Relaxed structures: Pnna SnWO4(010) on Pbcm CaNb2O4(010)

1 cell of SnWO4(010) on 1 of CaNb2O4(010), with [001] along [100]; the film is strained by +4.8% and +1.4% in the plane and −1.5% along its normal. The learned potential PET-MAD placed the film on the substrate, for up to three pairs of terminations. DFT then relaxed up to 6 Å on each side of the interface, with the rest of the substrate held and the rest of the film rigid, and the same atoms of each slab alone.

The interface (8 Ca, 16 Nb, 64 O, 8 Sn and 8 W atoms), relaxed in r2SCAN+rVV10:
104
Lattice="5.0485 0 0 0 5.8308 0 0 0 60.48" pbc="T T F"
Ca 0.886 4.374 7.243
O 0.046 0.006 8.603
O 0.048 2.904 8.602
O 2.581 4.37 8.587
O 2.55 1.453 8.672
Nb 1.738 0.007 9.923
Nb 4.227 1.455 9.891
Nb 1.739 2.902 9.921
Nb 4.24 4.37 9.883
O 2.591 1.455 11.214
O 0.025 2.923 11.233
O 2.572 4.371 11.192
O 0.023 5.822 11.234
Ca 0.966 1.458 12.821
Ca 4.082 4.373 12.906
O 5.01 0.027 14.5
O 5.01 2.888 14.5
O 2.487 4.373 14.525
O 2.457 1.458 14.567
Nb 3.311 0 15.833
Nb 3.311 2.915 15.833
Nb 0.804 4.373 15.789
Nb 0.804 1.458 15.878
O 2.487 1.458 17.142
O 2.457 4.373 17.099
O 5.01 2.942 17.167
O 5.01 5.804 17.167
Ca 4.082 1.458 18.76
Ca 0.966 4.373 18.846
O 0.039 0.027 20.44
O 0.039 2.888 20.44
O 2.592 1.458 20.507
O 2.561 4.373 20.464
Nb 4.245 4.373 21.729
Nb 1.738 0 21.773
Nb 4.245 1.458 21.818
Nb 1.738 2.915 21.773
O 2.592 4.373 23.039
O 2.561 1.458 23.082
O 0.039 2.942 23.107
O 0.039 5.804 23.107
Ca 0.966 1.458 24.7
Ca 4.082 4.373 24.786
O 5.027 0.032 26.361
O 2.472 1.473 26.427
O 5.031 2.912 26.369
O 2.496 4.385 26.415
Nb 3.332 0.022 27.688
Nb 0.82 1.475 27.735
Nb 3.333 2.919 27.695
Nb 0.806 4.391 27.687
O 4.995 0.044 28.96
O 2.533 1.461 28.984
O 5.009 2.928 28.996
O 2.497 4.375 28.977
Ca 4.118 1.564 30.725
Sn 1.597 4.629 30.954
O 2.205 2.679 31.742
O 3.441 5.428 31.735
O 0.242 1.065 32.852
O 0.249 3.907 33.011
W 1.523 2.231 33.456
W 4.033 5.137 33.495
O 2.716 0.936 33.914
O 2.831 3.883 33.988
O 0.832 2.591 35.163
O 4.806 5.576 35.156
Sn 4.259 1.726 36.331
Sn 1.351 4.644 36.333
O 0.811 0.856 37.527
O 4.803 3.766 37.528
O 2.814 2.414 38.674
O 2.795 5.324 38.67
W 1.543 1.294 39.207
W 4.069 4.208 39.208
O 0.265 2.404 39.75
O 0.298 5.322 39.744
O 2.281 0.849 40.888
O 3.335 3.774 40.891
Sn 3.874 1.746 42.075
Sn 1.734 4.663 42.075
O 2.282 2.629 43.271
O 3.329 5.536 43.272
O 0.276 1.067 44.406
O 0.294 3.986 44.411
W 1.544 2.186 44.949
W 4.068 5.101 44.951
O 2.82 1.073 45.492
O 2.796 3.987 45.496
O 0.802 2.62 46.631
O 4.808 5.546 46.631
Sn 4.259 1.726 47.82
Sn 1.351 4.644 47.822
O 0.807 0.817 48.96
O 4.816 3.745 49.05
O 2.56 2.657 50.065
O 2.89 5.548 50.117
W 1.559 1.318 50.637
W 4.072 4.318 50.68
O 0.34 5.359 51.224
O 0.096 2.247 51.256
O 2.377 1.079 52.266
O 3.424 3.803 52.311
Sn 4.042 1.976 53.142

The strained slab of Pnna SnWO4(010) alone (32 O, 8 Sn and 8 W atoms), relaxed in r2SCAN+rVV10:
48
Lattice="5.0485 0 0 0 5.8308 0 0 0 35.84" pbc="T T F"
Sn 4.12 0.178 6.878
O 0.749 1.066 7.724
O 4.754 4.191 7.684
O 2.802 2.604 8.743
O 3.03 5.723 8.749
W 4.103 3.657 9.307
W 1.556 0.828 9.361
O 0.242 2.425 9.874
O 0.566 5.311 9.928
O 3.348 4.219 10.929
O 2.321 1.33 11.03
Sn 3.912 0.404 12.175
Sn 1.772 3.316 12.173
O 3.373 2.446 13.369
O 2.316 5.356 13.37
O 0.308 1.084 14.511
O 0.327 4.004 14.516
W 4.104 2.884 15.048
W 1.582 5.798 15.049
O 2.86 1.081 15.585
O 2.826 3.994 15.591
O 4.842 2.439 16.729
O 0.848 5.364 16.732
Sn 4.295 0.423 17.917
Sn 1.387 3.337 17.917
O 0.843 1.295 19.114
O 4.844 4.219 19.113
O 2.837 2.657 20.247
O 2.856 5.576 20.252
W 1.581 0.861 20.792
W 4.106 3.777 20.791
O 0.333 2.663 21.333
O 0.308 5.577 21.337
O 2.321 1.306 22.473
O 3.364 4.211 22.472
Sn 3.912 0.404 23.664
Sn 1.772 3.316 23.662
O 3.369 2.407 24.801
O 2.329 5.335 24.892
O 0.073 4.248 25.906
O 0.403 1.308 25.959
W 1.585 0.077 26.522
W 4.121 2.908 26.479
O 2.901 1.119 27.065
O 2.657 3.837 27.098
O 4.939 2.669 28.108
O 0.937 5.393 28.152
Sn 1.555 3.566 28.984

The interface (8 Ca, 16 Nb, 64 O, 8 Sn and 8 W atoms), relaxed in r2SCAN+rVV10:
104
Lattice="5.0485 0 0 0 5.8308 0 0 0 60.48" pbc="T T F"
Ca 4.236 1.464 7.175
O 0.015 0.055 8.687
O 2.597 1.456 8.681
O 0.018 2.857 8.691
O 2.575 4.369 8.679
Nb 1.731 2.927 9.939
Nb 4.239 4.371 9.904
Nb 1.731 5.815 9.938
Nb 4.232 1.456 10.062
O 2.583 4.372 11.212
O 2.532 1.456 11.265
O 0.043 2.955 11.306
O 0.044 5.791 11.305
Ca 0.966 1.458 12.882
Ca 4.082 4.373 12.968
O 5.01 0.027 14.561
O 2.457 1.458 14.629
O 5.01 2.888 14.561
O 2.487 4.373 14.586
Nb 3.311 0 15.895
Nb 0.804 1.458 15.939
Nb 3.311 2.915 15.895
Nb 0.804 4.373 15.85
O 2.487 1.458 17.204
O 5.01 2.942 17.228
O 2.457 4.373 17.161
O 5.01 5.804 17.228
Ca 4.082 1.458 18.822
Ca 0.966 4.373 18.908
O 0.039 0.027 20.501
O 0.039 2.888 20.501
O 2.561 4.373 20.526
O 2.592 1.458 20.568
Nb 1.738 0 21.835
Nb 1.738 2.915 21.835
Nb 4.245 4.373 21.79
Nb 4.245 1.458 21.879
O 2.561 1.458 23.143
O 2.592 4.373 23.101
O 0.039 2.942 23.168
O 0.039 5.804 23.168
Ca 0.966 1.458 24.762
Ca 4.082 4.373 24.847
O 5.02 0.032 26.434
O 5.03 2.914 26.424
O 2.468 1.482 26.492
O 2.504 4.393 26.474
Nb 0.827 4.388 27.743
Nb 3.31 0.029 27.763
Nb 0.809 1.478 27.789
Nb 3.341 2.932 27.765
O 2.481 1.524 29.04
O 5.048 2.94 29.033
O 5.015 5.823 29.043
O 2.488 4.38 29.052
Ca 1.589 3.038 30.788
Sn 4.122 0.261 31.022
O 0.92 1.065 31.796
O 4.73 4.144 31.807
O 2.766 2.533 32.917
O 2.774 5.375 33.076
W 4.047 3.698 33.521
W 1.509 0.775 33.559
O 0.191 2.402 33.978
O 0.307 5.351 34.051
O 2.283 1.213 35.22
O 3.357 4.059 35.229
Sn 3.875 0.282 36.398
Sn 1.735 3.194 36.396
O 3.336 2.324 37.592
O 2.279 5.234 37.593
O 0.271 0.962 38.734
O 0.29 3.882 38.738
W 4.067 2.762 39.271
W 1.546 5.676 39.272
O 2.823 0.959 39.808
O 2.789 3.872 39.814
O 4.806 2.317 40.952
O 0.811 5.242 40.955
Sn 4.259 0.301 42.14
Sn 1.35 3.215 42.14
O 0.806 1.173 43.337
O 4.807 4.097 43.336
O 2.801 2.535 44.47
O 2.819 5.454 44.475
W 1.544 0.738 45.015
W 4.069 3.654 45.014
O 0.297 2.541 45.556
O 0.272 5.455 45.56
O 2.284 1.184 46.696
O 3.327 4.088 46.695
Sn 3.875 0.282 47.886
Sn 1.735 3.194 47.885
O 3.332 2.285 49.024
O 2.292 5.213 49.115
O 0.036 4.125 50.129
O 0.366 1.185 50.182
W 4.084 2.786 50.702
W 1.548 5.786 50.745
O 2.865 0.996 51.288
O 2.621 3.715 51.32
O 4.902 2.547 52.33
O 0.901 5.271 52.375
Sn 1.518 3.444 53.207
